Relaxed point defects in BaSrTiO4 (Pnma)

Each is one defect in a periodic cell, named by the atoms that it adds and removes. Nearby atoms may have rearranged, and its site needn't be the most stable one. Unless it was free, the lattice is the bulk crystal's, which may come from another functional.

O in place of one Sr atom (Ba16O65Sr15Ti16, charge +2), loosely relaxed in r2SCAN:
112
Lattice="7.89 -7.8772 0 7.89 7.8772 0 0 0 13.0061" pbc="T T T"
O 4.502 1.299 0.534
O 12.708 -2.953 1.232
O 4.823 -2.922 1.196
O 12.732 0.991 1.229
Ba 6.875 -4.907 1.294
O 8.993 -2.933 1.311
Ba 6.866 -0.964 1.254
Ba 14.765 -0.975 1.296
O 1.107 1.011 1.317
O 8.957 1.001 1.304
Ba 6.836 2.971 1.266
O 8.983 4.936 1.293
Sr 2.953 -0.977 1.371
Sr 10.888 -0.978 1.391
Sr 10.885 2.953 1.379
Sr 10.801 -4.843 1.59
O 4.894 -0.887 3.105
O 6.837 1.003 3.134
O 6.911 -6.882 3.204
O 4.927 -4.893 3.209
Ti 4.92 -2.945 3.201
O 6.898 -2.906 3.173
Ti 12.823 -2.932 3.243
O 12.82 -0.979 3.234
Ti 8.879 0.996 3.241
Ti 12.817 0.993 3.231
O 4.912 2.912 3.202
O 6.904 4.929 3.18
Ti 8.87 4.919 3.226
Ti 8.863 -6.891 3.262
O 8.849 -4.899 3.292
O 2.959 -2.936 3.268
Ti 8.839 -2.916 3.257
O 10.847 -2.927 3.317
O 0.983 -0.972 3.257
O 8.855 -0.962 3.269
O 3.003 1.015 3.274
O 10.842 1 3.284
O 8.863 2.966 3.258
Ti 4.951 0.996 3.522
Sr 6.938 -4.929 5.094
O 5.039 -2.869 5.134
Sr 6.99 -1.026 5.133
Sr 7.005 3.011 5.132
Sr 6.946 6.893 5.09
Ba 10.776 -4.874 5.194
Ba 2.89 -1.02 5.208
Ba 10.822 -0.963 5.201
O 8.748 1.002 5.242
O 12.93 1.013 5.174
Ba 10.828 2.963 5.181
O 5.063 4.897 5.17
O 8.804 -6.894 5.263
O 8.762 -2.931 5.277
O 5.064 0.963 5.303
O 8.776 4.928 5.26
O 7.055 -4.97 7.721
O 7.028 -1.013 7.696
O 7.04 2.929 7.692
O 7.01 6.883 7.691
O 10.746 -4.909 7.774
Ba 4.978 -2.972 7.804
O 10.764 -1.095 7.831
O 2.871 -1.034 7.817
Ba 12.862 0.959 7.818
O 10.769 2.929 7.801
Ba 5.007 4.926 7.805
Sr 8.804 -2.912 7.918
Sr 0.924 0.921 7.899
Ba 5.022 0.926 7.911
Sr 8.828 0.982 7.917
Sr 8.856 4.897 7.937
Ti 2.979 2.908 9.581
Ti 6.91 -4.933 9.747
O 6.942 -3.01 9.693
O 4.957 -1.08 9.71
O 12.835 -1.021 9.713
O 6.994 0.944 9.726
O 14.822 0.95 9.722
O 2.931 0.966 9.712
O 12.851 2.912 9.703
O 4.946 2.963 9.666
O 6.928 4.904 9.688
Ti 6.932 6.872 9.732
Ti 3.024 -0.957 9.791
Ti 6.894 -0.983 9.817
O 8.912 -1.041 9.785
Ti 10.864 -1.003 9.778
O 10.872 0.934 9.768
Ti 6.855 2.898 9.813
O 8.91 2.919 9.768
Ti 10.854 2.941 9.753
O 10.879 4.881 9.771
O 8.879 6.854 9.763
O 8.952 -4.961 9.868
O 10.9 -3.056 9.902
Sr 4.909 -2.95 11.588
Sr 12.795 0.972 11.578
Sr 4.967 4.933 11.575
O 6.822 -4.965 11.691
Ba 8.905 -2.978 11.687
O 6.948 -1.185 11.677
O 2.95 -1.108 11.745
O 14.706 -1.021 11.687
Ba 1.036 0.918 11.68
Ba 8.899 0.958 11.683
O 6.91 3.063 11.661
Ba 8.91 4.893 11.666
O 10.963 -1.01 11.798
O 10.955 2.923 11.772
O 3.334 2.705 12.065
O 4.093 1.485 12.218

O in place of one Sr atom (Ba16O65Sr15Ti16, charge -2), loosely relaxed in r2SCAN:
112
Lattice="7.89 -7.8772 0 7.89 7.8772 0 0 0 13.0061" pbc="T T T"
O 5.485 0.932 0.165
O 12.717 -2.979 1.204
O 4.831 -2.942 1.199
Ba 6.835 -0.988 1.234
O 12.727 0.985 1.188
Ba 6.802 2.92 1.22
Ba 6.871 -4.925 1.277
O 8.991 -2.961 1.297
Sr 3.017 -0.983 1.343
Ba 14.758 -0.992 1.278
O 1.119 0.982 1.299
O 4.569 1.015 1.337
O 9.006 0.978 1.299
O 8.986 4.926 1.296
Sr 10.89 -0.987 1.369
Sr 2.987 2.97 1.353
Sr 10.883 2.952 1.365
O 6.915 -6.895 3.171
Ti 4.921 -2.951 3.235
O 6.908 -2.976 3.193
Ti 8.863 -2.953 3.226
O 12.811 -0.98 3.184
Ti 0.989 0.98 3.244
O 6.87 0.978 3.153
Ti 8.861 0.983 3.222
Ti 12.815 0.981 3.212
O 12.811 2.946 3.185
Ti 4.925 4.912 3.243
O 6.909 4.939 3.191
Ti 8.862 4.916 3.216
O 8.877 -4.927 3.257
O 10.853 -2.954 3.285
O 0.989 -0.985 3.251
O 4.933 -0.993 3.263
O 8.859 -0.988 3.255
O 2.982 0.986 3.334
O 10.847 0.984 3.278
O 8.854 2.95 3.252
O 4.939 2.961 3.291
O 10.853 4.914 3.279
Ti 4.939 0.98 3.395
Sr 6.935 -4.931 5.087
Sr 6.973 -1.018 5.118
Sr 6.972 2.983 5.12
Sr 6.941 6.894 5.085
Ba 10.792 -4.905 5.214
O 5.037 -2.995 5.169
Ba 2.896 -1.014 5.206
Ba 10.815 -0.979 5.171
O 8.758 0.984 5.243
O 12.936 0.983 5.152
Ba 10.815 2.946 5.173
O 5.041 4.977 5.175
O 8.778 -6.894 5.256
O 8.786 -2.957 5.269
O 5.063 0.969 5.253
O 8.784 4.917 5.271
O 6.987 -4.956 7.657
O 6.992 -0.988 7.657
O 6.995 2.952 7.659
O 6.985 6.921 7.658
O 10.743 -4.922 7.802
Ba 4.951 -2.958 7.806
O 2.856 -0.992 7.8
O 10.754 -0.961 7.775
Ba 12.849 0.984 7.804
O 10.752 2.923 7.776
Ba 4.95 4.915 7.806
Sr 8.857 -6.896 7.921
Sr 8.833 -2.959 7.922
Ba 4.95 0.985 7.902
Sr 8.804 0.981 7.905
Sr 8.836 4.927 7.921
O 6.91 -2.985 9.645
O 6.911 4.95 9.645
Ti 6.914 -4.921 9.714
O 10.846 -2.935 9.743
O 4.932 -1.059 9.692
O 8.884 -0.982 9.746
Ti 10.829 -0.991 9.732
O 12.81 -0.982 9.689
O 6.954 0.983 9.708
O 14.792 0.982 9.707
O 8.883 2.947 9.746
O 12.81 2.946 9.691
O 4.931 3.023 9.694
Ti 10.828 2.957 9.732
O 10.847 4.899 9.743
Ti 6.916 6.885 9.714
O 8.855 -4.932 9.759
Ti 6.869 -0.968 9.794
Ti 3.005 -0.949 9.833
O 2.91 0.982 9.752
O 10.843 0.982 9.779
Ti 3.003 2.914 9.833
Ti 6.866 2.932 9.792
O 8.855 6.898 9.761
Ba 8.905 -2.961 11.646
Sr 12.778 -2.96 11.561
Sr 4.889 -2.947 11.562
O 6.94 -1.192 11.628
Sr 12.769 0.98 11.55
O 6.933 3.158 11.628
Ba 8.906 4.92 11.648
O 6.784 -4.925 11.676
O 10.828 -4.808 11.744
O 2.933 -1.106 11.744
O 14.676 -0.987 11.676
Ba 1.052 0.986 11.674
Ba 8.838 0.983 11.677
O 10.935 -0.981 11.798
O 10.939 2.944 11.796

O in place of one Sr atom (Ba16O65Sr15Ti16, charge -4), loosely relaxed in r2SCAN:
112
Lattice="7.89 -7.8772 0 7.89 7.8772 0 0 0 13.0061" pbc="T T T"
O 12.735 -2.982 1.218
O 4.845 -2.925 1.218
O 12.75 0.985 1.211
Ba 6.871 -4.887 1.304
O 9.003 -2.969 1.318
Sr 3.041 -0.926 1.337
Ba 6.832 -0.944 1.258
O 8.982 0.985 1.301
Sr 3.041 2.895 1.335
Ba 6.831 2.913 1.257
O 9.003 4.938 1.318
Ba 6.87 6.857 1.303
Sr 10.899 -0.99 1.376
O 1.184 0.985 1.364
O 4.824 0.985 1.388
Sr 10.9 2.96 1.377
O 6.916 -6.892 3.172
O 4.937 -4.919 3.207
Ti 8.89 -2.961 3.243
O 6.919 -2.94 3.195
O 12.827 -0.989 3.207
O 6.932 0.985 3.223
Ti 8.874 0.985 3.247
Ti 12.83 0.985 3.222
O 6.919 4.91 3.195
Ti 8.889 4.931 3.242
O 8.874 -4.923 3.291
O 10.867 -2.96 3.301
O 2.977 -2.947 3.3
Ti 4.93 -2.927 3.253
O 4.932 -0.994 3.272
O 8.887 -0.986 3.26
Ti 1 0.985 3.283
Ti 4.93 0.985 3.287
O 10.869 0.985 3.273
O 4.932 2.964 3.272
O 8.886 2.956 3.26
Ti 4.93 4.897 3.253
O 8.874 6.893 3.291
O 2.963 0.985 3.406
Sr 6.935 -4.904 5.107
Sr 6.983 -0.99 5.131
Sr 6.982 2.96 5.132
Sr 6.935 6.874 5.106
O 5.05 -2.979 5.184
Ba 10.83 -0.979 5.187
O 5.08 0.985 5.224
O 12.946 0.985 5.168
Ba 10.83 2.95 5.188
O 5.049 4.949 5.184
O 8.747 -6.892 5.272
Ba 10.83 -4.933 5.27
O 8.812 -2.962 5.277
Ba 2.939 -0.975 5.27
O 8.827 0.986 5.259
O 8.811 4.931 5.275
O 6.97 -4.932 7.647
O 7.064 -0.995 7.635
O 7.064 2.964 7.637
O 6.968 6.903 7.647
Sr 8.731 -6.892 7.83
Ba 4.949 -2.928 7.848
O 10.761 -0.975 7.763
Ba 5.127 0.984 7.838
Ba 12.83 0.987 7.846
O 10.761 2.949 7.764
Ba 4.946 4.896 7.848
O 2.937 -0.833 7.885
O 2.938 2.798 7.885
Sr 8.87 -2.965 7.996
Sr 8.863 0.984 7.952
Sr 8.87 4.937 7.994
Ti 6.955 -4.896 9.728
O 6.923 -2.963 9.682
O 5.033 -1.18 9.701
Ti 10.857 -1.039 9.737
O 12.812 -0.983 9.697
O 7.03 0.985 9.717
O 14.776 0.985 9.712
Ti 10.857 3.01 9.737
O 12.813 2.956 9.698
O 5.032 3.148 9.701
O 6.918 4.932 9.682
Ti 6.954 6.864 9.728
O 8.793 -4.8 9.794
O 10.876 -2.906 9.777
Ti 6.876 -0.967 9.836
O 8.915 -0.997 9.773
O 2.02 0.981 9.783
O 10.86 0.988 9.777
Ti 6.873 2.935 9.834
O 8.915 2.97 9.772
O 10.877 4.881 9.779
O 8.792 6.766 9.795
Ti 3.099 -0.595 9.937
Ti 3.099 2.557 9.936
O 4.17 0.983 10.204
Sr 12.771 -2.963 11.539
Sr 4.883 -2.947 11.54
Sr 12.743 0.986 11.531
Ba 8.951 -2.97 11.648
Ba 8.948 4.939 11.649
O 6.74 -4.906 11.719
O 6.963 -1.128 11.702
O 14.627 -1 11.719
Ba 8.94 0.985 11.651
O 6.959 3.095 11.701
Ba 8.659 -6.893 11.802
O 10.816 -4.872 11.815
O 2.928 -1.033 11.817
O 10.963 -0.975 11.856
O 10.963 2.948 11.858

O in place of one Sr atom (Ba16O65Sr15Ti16, charge +1, atomic moments summing to 0.9 μB), loosely relaxed in r2SCAN:
112
Lattice="7.89 -7.8772 0 7.89 7.8772 0 0 0 13.0061" pbc="T T T"
O 4.54 1.27 0.477
O 12.721 -2.958 1.229
O 4.836 -2.926 1.202
O 12.731 0.986 1.234
Ba 6.875 -4.92 1.288
O 8.998 -2.947 1.312
Ba 6.882 -0.98 1.27
Ba 14.763 -0.974 1.291
O 1.115 1.021 1.313
O 8.958 0.994 1.311
Ba 6.872 2.988 1.27
O 8.976 4.926 1.306
Sr 2.939 -1.015 1.368
Sr 10.894 -0.988 1.38
Sr 10.897 2.947 1.364
Sr 10.8 -4.838 1.602
O 4.898 -0.887 3.1
O 6.84 1.003 3.131
O 6.916 -6.884 3.197
O 4.932 -4.892 3.215
Ti 4.919 -2.947 3.206
O 6.903 -2.91 3.172
Ti 12.83 -2.93 3.245
O 12.822 -0.98 3.235
Ti 8.889 0.999 3.245
Ti 12.823 0.994 3.234
O 4.918 2.907 3.19
O 6.908 4.931 3.185
Ti 8.874 4.919 3.238
Ti 8.865 -6.899 3.254
O 8.853 -4.902 3.292
O 2.962 -2.937 3.274
Ti 8.843 -2.917 3.263
O 10.852 -2.932 3.321
O 0.984 -0.972 3.253
O 8.863 -0.967 3.269
O 3.014 1.014 3.263
O 10.844 0.998 3.291
O 8.867 2.964 3.265
Ti 4.959 0.993 3.524
Sr 6.945 -4.93 5.104
O 5.043 -2.86 5.136
Sr 6.997 -1.029 5.149
Sr 6.952 6.895 5.096
Ba 10.774 -4.874 5.201
Ba 2.885 -1.021 5.22
Ba 10.823 -0.971 5.206
O 8.749 0.994 5.243
O 12.93 1.008 5.171
Sr 7.013 3.016 5.152
Ba 10.832 2.966 5.191
O 5.054 4.883 5.167
O 8.817 -6.892 5.258
O 8.767 -2.936 5.278
O 5.062 0.962 5.304
O 8.786 4.932 5.269
O 7.063 -4.964 7.713
O 10.731 -4.906 7.75
O 7.015 -1.012 7.695
O 7.022 2.93 7.692
O 6.994 6.89 7.676
Ba 4.966 -2.972 7.81
O 10.77 -1.099 7.826
O 2.877 -1.019 7.821
Ba 12.854 0.97 7.825
O 10.776 2.904 7.793
Ba 5.011 4.929 7.803
Sr 8.79 -2.902 7.925
Sr 0.916 0.913 7.905
Ba 5.02 0.921 7.913
Sr 8.818 0.981 7.928
Sr 8.845 4.902 7.944
Ti 2.971 2.91 9.556
Ti 6.889 -4.931 9.747
O 6.933 -3.005 9.697
O 4.949 -1.086 9.708
O 12.829 -1.015 9.708
O 6.988 0.95 9.729
O 2.922 0.972 9.713
O 14.817 0.958 9.716
O 12.849 2.919 9.698
O 4.934 2.969 9.657
Ti 10.827 2.959 9.746
O 6.919 4.916 9.689
Ti 6.929 6.87 9.729
Ti 3.009 -0.959 9.804
Ti 6.885 -0.977 9.825
O 8.904 -1.04 9.795
Ti 10.851 -0.992 9.776
O 10.865 0.932 9.771
Ti 6.857 2.911 9.8
O 8.904 2.922 9.776
O 10.869 4.878 9.758
O 8.869 6.863 9.767
O 8.952 -4.958 9.876
O 10.897 -3.061 9.907
Sr 4.883 -2.95 11.584
Sr 12.782 0.987 11.572
Sr 4.98 4.964 11.561
O 6.827 -4.956 11.695
Ba 8.89 -2.962 11.668
O 6.942 -1.18 11.689
O 14.697 -0.999 11.693
Ba 1.005 0.915 11.664
Ba 8.899 0.978 11.679
O 6.903 3.08 11.665
Ba 8.908 4.899 11.656
O 2.927 -1.11 11.761
O 10.96 -1.007 11.807
O 10.962 2.914 11.784
O 3.38 2.635 12.065
O 4.17 1.482 12.194

O in place of one Sr atom (Ba16O65Sr15Ti16, charge -1, atomic moments summing to 0.9 μB), loosely relaxed in r2SCAN:
112
Lattice="7.89 -7.8772 0 7.89 7.8772 0 0 0 13.0061" pbc="T T T"
O 4.582 0.986 1.062
O 12.732 -2.968 1.202
O 4.841 -2.938 1.202
O 12.738 0.979 1.215
Ba 6.872 -4.923 1.283
O 8.985 -2.95 1.298
Ba 6.894 -0.996 1.261
Ba 14.771 -0.99 1.28
O 1.091 0.985 1.303
O 8.99 0.985 1.301
Ba 6.886 2.961 1.262
O 8.985 4.909 1.297
Sr 10.833 -4.866 1.359
Sr 2.941 -1.042 1.356
Sr 10.891 -0.978 1.357
Sr 10.899 2.942 1.357
O 6.867 0.983 3.133
O 6.916 -6.895 3.186
O 4.929 -4.918 3.204
Ti 4.926 -2.955 3.219
O 6.913 -2.954 3.182
Ti 8.868 -2.954 3.244
O 12.819 -0.993 3.202
O 4.923 -0.949 3.176
Ti 0.997 0.982 3.241
Ti 8.885 0.982 3.238
Ti 12.828 0.982 3.226
O 4.926 2.914 3.179
Ti 4.927 4.916 3.22
O 6.913 4.92 3.182
Ti 8.867 4.918 3.242
O 8.879 -4.924 3.259
O 2.967 -2.953 3.277
O 10.858 -2.958 3.279
O 0.989 -0.988 3.259
O 8.868 -0.986 3.261
O 3.006 0.984 3.262
O 10.851 0.983 3.287
O 8.868 2.951 3.26
Ti 4.958 0.981 3.446
Sr 6.944 -4.937 5.104
Sr 6.989 -1.03 5.143
Sr 6.986 2.994 5.143
Sr 6.948 6.9 5.104
O 8.816 -6.894 5.247
Ba 10.791 -4.901 5.216
O 5.043 -2.92 5.151
Ba 2.898 -1.013 5.216
Ba 10.824 -0.988 5.181
O 8.757 0.984 5.238
O 12.93 0.981 5.165
Ba 10.828 2.953 5.181
O 5.044 4.891 5.151
O 8.791 -2.96 5.265
O 5.058 0.979 5.258
O 8.791 4.92 5.264
O 6.984 -4.944 7.67
O 6.985 -0.991 7.674
O 6.988 2.953 7.674
O 6.979 6.908 7.671
O 10.745 -4.928 7.799
Ba 4.949 -2.953 7.809
O 2.858 -0.988 7.799
O 10.745 -0.967 7.773
Ba 12.85 0.985 7.815
O 10.74 2.93 7.772
Ba 4.949 4.91 7.81
Sr 8.86 -6.896 7.934
Sr 8.84 -2.964 7.941
Ba 4.947 0.983 7.924
Sr 8.801 0.98 7.918
Sr 8.838 4.932 7.94
Ti 6.912 -4.923 9.727
O 6.906 -2.98 9.67
O 4.927 -1.064 9.697
Ti 10.83 -0.994 9.731
O 12.806 -0.982 9.692
O 6.951 0.981 9.718
O 14.791 0.982 9.712
O 12.806 2.946 9.691
O 4.927 3.025 9.695
Ti 10.83 2.957 9.73
O 6.905 4.943 9.671
O 10.844 4.9 9.749
Ti 6.913 6.886 9.727
O 8.854 -4.932 9.774
O 10.844 -2.938 9.751
Ti 3.003 -0.951 9.839
Ti 6.863 -0.966 9.801
O 8.874 -0.985 9.762
O 2.908 0.981 9.764
O 10.84 0.981 9.773
Ti 3.004 2.914 9.839
Ti 6.861 2.928 9.8
O 8.873 2.948 9.764
O 8.853 6.895 9.773
Sr 12.766 0.986 11.547
Sr 4.886 -2.955 11.568
Sr 12.776 -2.965 11.566
Ba 8.897 -2.948 11.644
Ba 8.895 4.92 11.643
O 6.785 -4.933 11.687
O 6.912 -1.168 11.66
O 14.668 -0.981 11.688
Ba 1.052 0.976 11.677
Ba 8.863 0.975 11.667
O 6.911 3.128 11.66
O 10.813 -4.796 11.758
O 2.924 -1.122 11.757
O 10.938 -0.979 11.792
O 10.929 2.941 11.792
O 5.375 0.976 12.969

O in place of one Sr atom (Ba16O65Sr15Ti16, charge -3, atomic moments summing to 0.9 μB), loosely relaxed in r2SCAN:
112
Lattice="7.89 -7.8772 0 7.89 7.8772 0 0 0 13.0061" pbc="T T T"
O 12.74 -2.98 1.214
O 4.851 -2.927 1.214
O 12.744 0.985 1.207
Ba 6.875 -4.899 1.307
O 8.999 -2.966 1.318
Ba 14.765 -1.009 1.307
Sr 3.039 -0.945 1.35
Ba 6.83 -0.929 1.26
O 8.991 0.985 1.301
Sr 3.039 2.914 1.35
Ba 6.83 2.898 1.26
O 8.999 4.936 1.318
Sr 10.899 -0.994 1.385
O 1.181 0.984 1.358
O 4.811 0.985 1.385
Sr 10.899 2.964 1.385
O 6.919 -6.892 3.178
O 4.938 -4.921 3.207
Ti 8.885 -2.956 3.243
O 6.918 -2.94 3.193
O 12.828 -0.986 3.206
O 6.93 0.985 3.228
Ti 8.869 0.985 3.249
Ti 12.827 0.985 3.225
O 6.918 4.91 3.193
Ti 8.884 4.925 3.243
O 8.878 -4.923 3.29
O 10.866 -2.959 3.3
O 2.975 -2.948 3.3
Ti 4.93 -2.935 3.256
O 0.988 -0.985 3.29
O 4.931 -0.996 3.273
O 8.884 -0.985 3.261
Ti 0.998 0.985 3.286
Ti 4.924 0.985 3.278
O 10.869 0.985 3.274
O 4.931 2.966 3.272
O 8.884 2.954 3.261
Ti 4.93 4.904 3.255
O 2.96 0.985 3.404
Sr 6.94 -4.912 5.1
Sr 6.972 -0.985 5.126
Sr 6.974 2.954 5.126
Sr 6.938 6.882 5.1
O 5.056 -2.986 5.186
Ba 10.832 -0.981 5.191
O 5.078 0.986 5.225
O 12.946 0.986 5.172
Ba 10.83 2.951 5.191
O 5.056 4.954 5.186
O 8.752 -6.893 5.287
Ba 10.828 -4.918 5.265
O 8.801 -2.955 5.28
Ba 2.94 -0.989 5.265
O 8.823 0.984 5.266
O 8.8 4.926 5.28
O 6.983 -4.937 7.663
O 7.043 -0.988 7.653
O 7.041 2.958 7.653
O 6.984 6.907 7.663
Sr 8.757 -6.892 7.837
Ba 4.962 -2.939 7.834
O 10.761 -0.973 7.781
Ba 5.078 0.983 7.824
Ba 12.841 0.984 7.841
O 10.762 2.943 7.782
Ba 4.962 4.911 7.835
O 2.926 -0.892 7.88
Sr 8.847 0.985 7.95
O 2.927 2.861 7.881
Sr 8.86 -2.949 7.974
Sr 8.861 4.918 7.974
O 6.916 -6.892 9.713
O 4.931 -4.923 9.703
Ti 6.963 -4.901 9.729
O 6.928 -2.967 9.688
O 5.003 -1.179 9.715
Ti 10.858 -1.03 9.742
O 12.82 -0.984 9.703
O 6.977 0.985 9.726
Ti 10.858 2.999 9.742
O 5.003 3.149 9.715
O 6.928 4.937 9.688
Ti 6.963 6.871 9.73
O 8.827 -4.817 9.789
O 10.87 -2.927 9.77
Ti 6.874 -0.969 9.832
O 8.904 -0.986 9.773
O 2.183 0.984 9.772
O 10.861 0.985 9.781
Ti 6.874 2.938 9.831
O 8.905 2.956 9.774
O 10.87 4.897 9.771
O 8.827 6.786 9.789
Ti 3.07 -0.772 9.902
Ti 3.07 2.741 9.903
O 4.034 0.985 10.21
Sr 12.765 0.985 11.538
Sr 4.89 -2.973 11.56
Sr 12.78 -2.935 11.559
O 6.765 -4.921 11.711
Ba 8.944 -2.956 11.662
O 6.945 -1.123 11.691
O 14.655 -0.985 11.711
Ba 8.919 0.985 11.664
O 6.945 3.094 11.691
Ba 8.944 4.925 11.662
Ba 8.739 -6.892 11.785
O 10.832 -4.829 11.795
O 2.941 -1.078 11.795
O 10.965 -0.966 11.839
O 10.965 2.937 11.84

O in place of one Ti atom (Ba16O65Sr16Ti15, charge -2), loosely relaxed in r2SCAN:
112
Lattice="7.89 -7.8772 0 7.89 7.8772 0 0 0 13.0061" pbc="T T T"
O 8.619 -6.877 1.104
O 4.938 0.982 1.149
O 12.729 -2.968 1.171
O 4.835 -2.933 1.17
O 12.757 0.984 1.196
Ba 6.887 -4.805 1.331
O 9.01 -2.853 1.285
Ba 6.876 -0.971 1.318
O 9.055 0.986 1.304
Ba 6.869 2.941 1.318
O 9.01 4.822 1.288
Ba 6.9 6.781 1.334
Sr 10.888 -1.028 1.412
Sr 10.891 2.997 1.413
Sr 10.846 -4.895 1.493
Sr 2.956 -1.017 1.495
O 8.461 -6.907 2.563
O 7.065 -6.884 3.053
O 3.096 0.983 3.132
O 5.005 -4.93 3.207
O 6.915 -2.859 3.227
O 4.934 -0.994 3.219
O 12.897 -0.977 3.207
Ti 4.885 0.985 3.215
O 6.969 0.984 3.217
Ti 12.767 0.985 3.164
O 4.933 2.963 3.218
O 6.916 4.827 3.227
O 8.911 -4.681 3.307
Ti 4.936 -2.938 3.306
Ti 8.87 -2.915 3.29
O 10.908 -2.887 3.299
O 8.945 -0.914 3.305
Ti 8.844 0.983 3.251
O 10.943 0.984 3.302
O 8.945 2.882 3.305
Ti 4.937 4.906 3.304
Ti 8.87 4.882 3.293
O 10.908 4.855 3.301
O 8.914 6.646 3.32
Sr 7.103 -5.066 5.052
Ba 10.69 -5.063 5.132
Sr 6.959 -0.968 5.101
Ba 2.798 -0.848 5.135
O 13.119 0.983 5.113
Sr 6.952 2.935 5.102
Sr 7.106 7.033 5.056
O 5.044 -2.936 5.202
Ba 10.847 -0.985 5.195
O 5.054 0.982 5.187
Ba 10.855 2.952 5.197
O 5.043 4.91 5.201
O 8.827 0.986 5.347
O 8.808 -2.856 5.359
O 8.808 4.814 5.362
O 8.732 -6.891 5.697
O 6.974 -0.974 7.731
O 6.979 2.942 7.732
O 6.958 -4.889 7.762
O 10.744 -4.895 7.829
Ba 4.951 -2.944 7.796
O 2.856 -1.013 7.831
O 10.741 -0.976 7.822
Ba 4.94 0.988 7.798
Ba 12.886 0.989 7.778
O 10.736 2.944 7.823
Ba 4.952 4.903 7.796
O 6.954 6.858 7.763
Sr 8.832 -2.942 7.895
Sr 8.834 0.981 7.904
Sr 8.832 4.914 7.895
Sr 8.829 -6.895 8.002
Ti 6.887 -4.9 9.743
O 6.89 -2.941 9.739
O 4.913 -0.983 9.726
O 12.801 -0.986 9.711
O 6.893 0.984 9.736
O 14.766 0.984 9.749
O 4.913 2.951 9.725
O 12.801 2.955 9.711
O 6.89 4.91 9.74
Ti 6.888 6.868 9.745
O 8.855 -4.911 9.804
Ti 10.853 -4.913 9.754
O 10.849 -2.95 9.794
Ti 2.961 -0.995 9.756
Ti 6.902 -0.978 9.759
O 8.863 -0.98 9.8
Ti 10.858 -0.979 9.764
O 2.957 0.984 9.774
O 10.854 0.984 9.785
Ti 6.901 2.945 9.758
O 8.863 2.948 9.8
Ti 10.858 2.947 9.764
O 10.848 4.918 9.795
O 8.855 6.879 9.805
Sr 12.767 -2.97 11.628
Sr 4.876 -2.941 11.627
Ba 0.984 0.982 11.627
Sr 4.868 0.986 11.625
Sr 12.802 0.987 11.616
O 6.773 -4.898 11.7
Ba 8.904 -2.946 11.701
O 6.79 -0.979 11.694
O 14.661 -1.009 11.703
Ba 8.912 0.98 11.711
O 6.792 2.948 11.693
Ba 8.903 4.921 11.703
O 3.018 -0.969 11.801
O 10.941 -0.978 11.788
O 3.017 2.939 11.799
O 10.937 2.947 11.788

O in place of one Ti atom (Ba16O65Sr16Ti15, charge -4), loosely relaxed in r2SCAN:
112
Lattice="7.89 -7.8772 0 7.89 7.8772 0 0 0 13.0061" pbc="T T T"
O 1.184 0.997 0.932
O 4.874 -2.996 1.14
O 4.895 0.995 1.115
O 12.698 0.963 1.141
O 12.759 -2.937 1.174
O 8.989 0.988 1.242
O 9.003 -2.893 1.251
Ba 6.896 -0.967 1.285
Ba 6.864 2.967 1.301
O 8.967 4.851 1.26
Ba 7.037 -5.08 1.363
Sr 10.928 -0.998 1.401
Sr 10.889 2.918 1.395
Ba 7.013 6.999 1.383
Sr 2.83 -0.791 1.459
Sr 2.871 2.797 1.472
Ti 4.919 -2.951 3.085
O 6.899 -2.92 3.136
O 4.958 -1.013 3.136
Ti 8.888 -2.97 3.205
O 12.792 -1.005 3.205
O 3.129 0.96 3.243
Ti 4.924 0.994 3.213
O 6.951 0.975 3.163
Ti 8.887 0.984 3.21
O 10.814 0.979 3.248
Ti 12.847 0.975 3.242
O 14.646 0.976 3.247
O 4.955 2.952 3.201
O 12.801 2.956 3.162
Ti 4.93 4.92 3.241
O 6.904 4.9 3.202
Ti 8.869 4.942 3.231
O 10.882 4.867 3.216
O 8.846 -4.772 3.273
O 10.862 -2.951 3.266
O 8.88 -0.952 3.257
O 8.871 2.91 3.266
O 8.915 6.734 3.268
Sr 6.845 -4.78 4.923
Sr 6.963 -0.979 5.021
Sr 6.955 2.946 5.042
Sr 7.14 7.101 5.027
Ba 10.615 -5.1 5.107
Ba 3.016 -1.055 5.083
Ba 10.815 -1.001 5.147
Ba 10.818 2.943 5.135
O 5.042 -2.95 5.154
O 5.119 0.944 5.179
O 12.792 0.99 5.198
O 5.004 4.875 5.173
O 8.756 -2.887 5.318
O 8.783 0.977 5.331
O 8.812 4.846 5.315
O 1.293 0.507 5.748
O 8.088 -6.429 5.979
O 7 -0.992 7.71
O 7 2.967 7.694
Ba 4.96 4.916 7.746
O 10.766 -4.914 7.796
O 6.871 -4.776 7.807
Ba 4.952 -2.944 7.774
O 2.907 -1.05 7.833
O 10.742 -0.977 7.798
Ba 4.952 0.977 7.765
Ba 12.92 0.988 7.76
O 10.746 2.954 7.801
O 6.973 6.839 7.753
Sr 8.828 -2.983 7.852
Sr 8.839 0.976 7.859
Sr 8.842 4.934 7.855
Sr 1.039 0.913 8.091
Ti 6.906 -4.919 9.719
O 4.946 -0.984 9.7
Ti 6.917 -1.003 9.73
Ti 10.864 -0.99 9.733
O 12.811 -0.984 9.691
O 6.913 0.995 9.682
O 14.778 0.991 9.704
Ti 6.919 2.938 9.715
Ti 10.873 2.939 9.739
O 12.792 2.947 9.731
Ti 3.005 2.968 9.744
O 4.937 2.959 9.668
O 6.893 4.913 9.729
Ti 6.895 6.849 9.738
O 8.868 -4.888 9.753
O 2.987 -2.975 9.79
O 6.896 -2.92 9.771
O 10.869 -2.946 9.754
Ti 3.007 -1.028 9.769
O 8.878 -0.99 9.779
O 3.009 0.98 9.762
O 10.856 0.98 9.757
O 8.868 2.963 9.774
O 8.875 6.84 9.783
Sr 4.913 -2.996 11.622
Sr 12.787 -2.948 11.636
Ba 1.012 0.979 11.578
Sr 4.895 0.98 11.604
Sr 12.798 0.98 11.61
O 6.781 -4.9 11.693
Ba 8.914 -2.971 11.688
O 3.082 -1.015 11.748
O 14.665 -0.997 11.684
O 6.806 -0.933 11.673
Ba 8.908 0.981 11.675
O 6.789 2.94 11.659
O 3.075 2.982 11.727
Ba 8.913 4.92 11.697
O 10.945 -0.989 11.764
O 10.919 2.936 11.781
